Relaxed structures from a DFT study of these cases:
- a top Cu atom (originally bonded to 4 Cl) carrying 2 NH3 on CuCl2(001)
- the reaction Cu* + 2 Cl* → Cu vacancy + CuCl2(g) at a top Cu atom (originally bonded to 4 Cl) on CuCl2(001)
- the reaction Cu(NH3)* + NH3(g) → Cu(NH3)2* at a top Cu atom (originally bonded to 4 Cl) on CuCl2(001)
- a top Cu atom (originally bonded to 4 Cl) carrying 1 NH3 on CuCl2(001)
- the reaction Cu(NH3)2* + 2 Cl* → Cu vacancy + CuCl2(NH3)2(g) at a top Cu atom (originally bonded to 4 Cl) on CuCl2(001)
- the reaction Cu* + 2 Cl* + 2 NH3(g) → Cu vacancy + CuCl2(NH3)2(g) at a top Cu atom (originally bonded to 4 Cl) on CuCl2(001)
- the etch reaction CuCl2(s) + 2 NH3(g) → CuCl2(NH3)2(g) of bulk CuCl2 (C2/m)

They can include metastable forms and reference structures, such as a clean host or a free molecule. Learned potentials proposed many of the starting structures, and made any amorphous part.

A slab (Cl60Cu30H6N2, net moment 30 μB), relaxed in r2SCAN+rVV10 with the first 30 atoms held:
98
Lattice="13.0369 0 0 -2.5868 12.7777 0 0 0 27.5" pbc="T T F"
Cl 9.778 0.508 6
Cl 6.129 1.36 6
Cl 2.48 2.212 6.001
Cl 11.868 3.064 6
Cl 8.219 3.916 6
Cl 4.57 4.767 6.001
Cl 0.921 5.619 6
Cl 10.309 6.471 6
Cl 6.66 7.323 6.001
Cl 3.011 8.175 6
Cl -0.638 9.027 6
Cl 8.75 9.879 6
Cl 5.101 10.73 6
Cl 1.452 11.582 6
Cl -2.197 12.434 6.001
Cu 4.473 0.582 7.36
Cu 0.824 1.434 7.36
Cu 10.212 2.286 7.36
Cu 6.563 3.138 7.36
Cu 2.914 3.989 7.36
Cu -0.735 4.841 7.36
Cu 8.653 5.693 7.36
Cu 5.004 6.545 7.36
Cu 1.355 7.397 7.36
Cu 10.743 8.249 7.36
Cu 7.094 9.1 7.36
Cu 3.445 9.952 7.36
Cu -0.204 10.804 7.36
Cu 9.184 11.656 7.36
Cu 5.535 12.508 7.36
Cl 12.205 0.656 8.719
Cl 8.558 1.506 8.721
Cl 4.911 2.355 8.714
Cl 1.245 3.217 8.71
Cl 10.643 4.066 8.717
Cl 6.992 4.917 8.715
Cl 3.34 5.766 8.716
Cl -0.3 6.622 8.72
Cl 9.089 7.472 8.718
Cl 5.442 8.318 8.721
Cl 1.791 9.173 8.723
Cl -1.856 10.028 8.721
Cl 7.531 10.877 8.72
Cl 3.882 11.726 8.722
Cl 0.233 12.581 8.722
Cl 3.332 3.414 11.564
Cl 1.195 1.044 11.709
Cl -0.401 4.591 11.701
Cl 8.947 5.455 11.743
Cl 1.821 7.09 11.73
Cl 4.903 0.244 11.791
Cl 10.59 2.002 11.754
Cl 6.947 2.845 11.762
Cl 5.294 6.214 11.775
Cl 11.145 7.957 11.763
Cl 3.877 9.641 11.841
Cl 0.244 10.466 11.77
Cl 9.592 11.313 11.811
Cl 5.958 12.195 11.817
Cl 7.571 8.797 11.907
Cu 3.426 5.438 12.506
Cu 1.689 2.828 13.018
Cu 7.21 4.745 13.025
Cu 9.268 7.342 12.983
Cu 2.09 8.995 13.025
Cu 12.577 0.357 13.105
Cu 8.927 1.242 13.125
Cu 5.311 2.061 13.131
Cu 10.998 3.799 13.09
Cu 0.042 6.344 13.066
Cu -1.507 9.765 13.078
Cu 0.636 12.289 13.113
Cu 7.9 10.562 13.205
Cu 4.339 11.394 13.204
H 4.856 7.513 13.881
Cl 2.135 4.757 14.214
Cl 0.037 2.17 14.414
Cl 7.269 0.467 14.498
Cl 3.619 1.296 14.469
Cl 9.388 3.005 14.476
Cl 5.686 3.865 14.462
Cl 11.484 5.544 14.462
Cl 7.823 6.397 14.513
Cl 0.581 8.07 14.453
Cl 9.97 8.934 14.522
Cl 2.642 10.61 14.548
Cl -0.997 11.488 14.474
Cl 8.389 12.392 14.512
Cl 6.247 10.027 14.715
N 4.642 7.455 14.877
H 4.408 6.498 15.13
H 3.843 8.049 15.086
Cu 6.187 8.008 15.964
H 8.482 9.029 16.492
N 7.73 8.619 17.039
Cl 5.603 6.6 17.578
H 8.083 7.817 17.552
H 7.419 9.304 17.72

A slab (Cl60Cu30H6N2, net moment 30 μB), relaxed in r2SCAN+rVV10 with the first 30 atoms held:
98
Lattice="13.0369 0 0 -2.5868 12.7777 0 0 0 27.5" pbc="T T F"
Cl 9.778 0.508 6
Cl 6.129 1.36 6
Cl 2.48 2.212 6.001
Cl 11.868 3.064 6
Cl 8.219 3.916 6
Cl 4.57 4.767 6.001
Cl 0.921 5.619 6
Cl 10.309 6.471 6
Cl 6.66 7.323 6.001
Cl 3.011 8.175 6
Cl -0.638 9.027 6
Cl 8.75 9.879 6
Cl 5.101 10.73 6
Cl 1.452 11.582 6
Cl -2.197 12.434 6.001
Cu 4.473 0.582 7.36
Cu 0.824 1.434 7.36
Cu 10.212 2.286 7.36
Cu 6.563 3.138 7.36
Cu 2.914 3.989 7.36
Cu -0.735 4.841 7.36
Cu 8.653 5.693 7.36
Cu 5.004 6.545 7.36
Cu 1.355 7.397 7.36
Cu 10.743 8.249 7.36
Cu 7.094 9.1 7.36
Cu 3.445 9.952 7.36
Cu -0.204 10.804 7.36
Cu 9.184 11.656 7.36
Cu 5.535 12.508 7.36
Cl 12.202 0.661 8.716
Cl 8.556 1.507 8.72
Cl 4.907 2.357 8.719
Cl 1.255 3.213 8.718
Cl 10.644 4.064 8.719
Cl 6.996 4.913 8.718
Cl 3.344 5.767 8.716
Cl -0.301 6.618 8.718
Cl 9.089 7.47 8.715
Cl 5.445 8.317 8.723
Cl 1.791 9.173 8.72
Cl -1.859 10.028 8.717
Cl 7.523 10.886 8.711
Cl 3.881 11.728 8.721
Cl 0.231 12.582 8.719
Cl 4.898 0.235 11.748
Cl 1.228 1.097 11.711
Cl 10.556 1.996 11.746
Cl 3.303 3.621 11.738
Cl -0.41 4.538 11.742
Cl 11.178 7.922 11.73
Cl 7.634 8.798 11.707
Cl 0.223 10.49 11.731
Cl 9.613 11.357 11.694
Cl 6.972 2.784 11.766
Cl 8.901 5.487 11.768
Cl 5.381 6.12 11.804
Cl 1.722 7.063 11.754
Cl 3.833 9.622 11.809
Cl 5.945 12.155 11.793
Cu 7.064 4.826 12.891
Cu 9.24 7.433 12.894
Cu 12.588 0.341 13.049
Cu 7.967 10.518 13.047
Cu 8.922 1.2 13.118
Cu 5.273 2.047 13.063
Cu 1.608 2.884 13.055
Cu 10.988 3.761 13.118
Cu 3.66 5.464 13.055
Cu 0.014 6.334 13.084
Cu -1.433 9.719 13.067
Cu 4.288 11.372 13.141
Cu 0.61 12.283 13.062
Cu 2.245 8.783 13.173
Cl -0.035 2.099 14.43
Cl 2.014 4.629 14.429
Cl 9.937 8.975 14.426
Cl -1.007 11.491 14.449
Cl 8.369 12.325 14.415
Cl 7.299 0.379 14.505
Cl 3.667 1.251 14.458
Cl 9.358 2.972 14.489
Cl 5.731 3.828 14.458
Cl 11.42 5.537 14.465
Cl 7.729 6.569 14.549
Cl 0.483 8.094 14.469
Cl 3.907 7.16 14.555
Cl 6.377 9.827 14.58
Cl 2.676 10.576 14.573
Cu 6.038 7.818 15.589
H 5.743 5.42 16.221
H 4.263 9.472 16.228
N 5.966 6.211 16.828
N 4.897 8.976 16.858
H 6.865 6.009 17.254
H 5.445 9.679 17.342
H 4.32 8.486 17.533
H 5.26 6.237 17.555

A slab (Cl60Cu30H6N2, net moment 30 μB), relaxed in r2SCAN+rVV10 with the first 30 atoms held:
98
Lattice="13.0369 0 0 -2.5868 12.7777 0 0 0 27.5" pbc="T T F"
Cl 9.778 0.508 6
Cl 6.129 1.36 6
Cl 2.48 2.212 6.001
Cl 11.868 3.064 6
Cl 8.219 3.916 6
Cl 4.57 4.767 6.001
Cl 0.921 5.619 6
Cl 10.309 6.471 6
Cl 6.66 7.323 6.001
Cl 3.011 8.175 6
Cl -0.638 9.027 6
Cl 8.75 9.879 6
Cl 5.101 10.73 6
Cl 1.452 11.582 6
Cl -2.197 12.434 6.001
Cu 4.473 0.582 7.36
Cu 0.824 1.434 7.36
Cu 10.212 2.286 7.36
Cu 6.563 3.138 7.36
Cu 2.914 3.989 7.36
Cu -0.735 4.841 7.36
Cu 8.653 5.693 7.36
Cu 5.004 6.545 7.36
Cu 1.355 7.397 7.36
Cu 10.743 8.249 7.36
Cu 7.094 9.1 7.36
Cu 3.445 9.952 7.36
Cu -0.204 10.804 7.36
Cu 9.184 11.656 7.36
Cu 5.535 12.508 7.36
Cl 12.205 0.657 8.72
Cl 8.557 1.507 8.721
Cl 4.905 2.36 8.717
Cl 1.257 3.21 8.72
Cl 10.648 4.061 8.721
Cl 6.997 4.914 8.716
Cl 3.344 5.767 8.716
Cl -0.3 6.617 8.721
Cl 9.089 7.471 8.716
Cl 5.445 8.317 8.723
Cl 1.787 9.174 8.718
Cl -1.861 10.028 8.718
Cl 7.527 10.882 8.716
Cl 3.878 11.732 8.717
Cl 0.228 12.584 8.718
Cl 4.834 0.28 11.716
Cl 6.952 2.79 11.731
Cl 9.011 5.399 11.7
Cl 11.164 7.935 11.732
Cl 3.767 9.686 11.721
Cl 0.166 10.511 11.712
Cl 1.195 1.129 11.758
Cl 10.587 1.98 11.757
Cl 3.299 3.654 11.768
Cl -0.361 4.532 11.756
Cl 5.431 6.086 11.799
Cl 1.769 7.059 11.776
Cl 7.638 8.768 11.788
Cl 9.591 11.344 11.766
Cl 5.945 12.17 11.771
Cu 7.178 4.749 12.898
Cu 9.289 7.323 12.896
Cu 12.574 0.345 13.113
Cu 8.917 1.211 13.096
Cu 5.261 2.053 13.061
Cu 1.634 2.908 13.115
Cu 11.007 3.768 13.109
Cu 3.744 5.495 13.087
Cu 0.059 6.322 13.098
Cu 2.177 8.877 13.094
Cu -1.483 9.739 13.06
Cu 7.875 10.537 13.079
Cu 4.245 11.409 13.091
Cu 0.607 12.272 13.083
Cl 7.265 0.419 14.457
Cl 3.642 1.263 14.46
Cl -0.014 2.116 14.485
Cl 9.382 2.959 14.48
Cl 5.763 3.789 14.478
Cl 2.107 4.686 14.478
Cl 11.475 5.52 14.482
Cl 7.851 6.352 14.453
Cl 4.03 7.332 14.537
Cl 0.509 8.099 14.457
Cl 9.946 8.902 14.474
Cl 6.123 9.889 14.514
Cl 2.56 10.676 14.46
Cl -1.038 11.484 14.459
Cl 8.338 12.302 14.474
Cu 6.039 7.831 15.52
H 5.335 5.496 16.12
H 8.258 8.846 16.124
N 5.652 6.246 16.735
N 7.487 8.582 16.741
H 7.166 9.437 17.184
H 6.446 5.883 17.251
H 4.897 6.436 17.385
H 7.871 7.97 17.453

A slab (Cl60Cu30H6N2, net moment 29.6 μB), relaxed in r2SCAN+rVV10 with the first 30 atoms held:
98
Lattice="13.0369 0 0 -2.5868 12.7777 0 0 0 27.5" pbc="T T F"
Cl 9.778 0.508 6
Cl 6.129 1.36 6
Cl 2.48 2.212 6.001
Cl 11.868 3.064 6
Cl 8.219 3.916 6
Cl 4.57 4.767 6.001
Cl 0.921 5.619 6
Cl 10.309 6.471 6
Cl 6.66 7.323 6.001
Cl 3.011 8.175 6
Cl -0.638 9.027 6
Cl 8.75 9.879 6
Cl 5.101 10.73 6
Cl 1.452 11.582 6
Cl -2.197 12.434 6.001
Cu 4.473 0.582 7.36
Cu 0.824 1.434 7.36
Cu 10.212 2.286 7.36
Cu 6.563 3.138 7.36
Cu 2.914 3.989 7.36
Cu -0.735 4.841 7.36
Cu 8.653 5.693 7.36
Cu 5.004 6.545 7.36
Cu 1.355 7.397 7.36
Cu 10.743 8.249 7.36
Cu 7.094 9.1 7.36
Cu 3.445 9.952 7.36
Cu -0.204 10.804 7.36
Cu 9.184 11.656 7.36
Cu 5.535 12.508 7.36
Cl 12.203 0.657 8.718
Cl 8.561 1.504 8.715
Cl 4.902 2.363 8.714
Cl 1.256 3.213 8.718
Cl 10.637 4.07 8.718
Cl 6.993 4.916 8.72
Cl 3.35 5.767 8.719
Cl -0.297 6.615 8.714
Cl 9.085 7.475 8.72
Cl 5.445 8.317 8.727
Cl 1.793 9.171 8.721
Cl -1.866 10.032 8.713
Cl 7.528 10.876 8.72
Cl 3.883 11.726 8.723
Cl 0.229 12.583 8.715
Cl 7.036 2.601 11.627
Cl 11.37 7.901 11.61
Cl 4.841 0.241 11.722
Cl 1.207 1.117 11.735
Cl 0.206 10.532 11.711
Cl 10.577 1.995 11.77
Cl 3.274 3.721 11.766
Cl -0.384 4.534 11.76
Cl 8.8 5.577 11.804
Cl 1.758 7.071 11.81
Cl 9.507 11.359 11.765
Cl 5.945 12.16 11.833
Cl 5.345 6.282 11.874
Cl 7.41 8.823 11.901
Cl 3.825 9.643 11.854
Cu 6.808 4.698 12.379
Cu 9.275 7.711 12.355
Cu 5.326 2.006 13.044
Cu -1.39 9.673 13.049
Cu 12.585 0.354 13.101
Cu 8.919 1.227 13.137
Cu 1.623 2.9 13.097
Cu 11.009 3.765 13.138
Cu 0.05 6.306 13.133
Cu 0.586 12.296 13.078
Cu 3.644 5.517 13.178
Cu 2.269 8.784 13.25
Cu 7.862 10.617 13.205
Cu 4.289 11.386 13.205
H 6.891 7.189 13.988
Cl 5.758 3.907 14.26
Cl 9.852 8.887 14.257
Cl 3.656 1.291 14.434
Cl -1.051 11.464 14.433
Cl 7.233 0.472 14.49
Cl -0.014 2.116 14.468
Cl 9.35 3.005 14.474
Cl 2.005 4.644 14.493
Cl 11.42 5.545 14.47
Cl 0.444 8.12 14.477
Cl 8.377 12.397 14.513
Cl 2.578 10.662 14.562
Cl 3.862 7.236 14.653
Cl 6.216 10.071 14.727
N 7.084 7.053 14.98
H 6.941 6.077 15.228
H 8.054 7.29 15.171
Cu 5.856 8.128 16.04
H 3.912 9.698 16.462
N 4.542 9.168 17.064
H 4.007 8.513 17.624
H 5.012 9.808 17.696
Cl 6.294 6.902 17.827
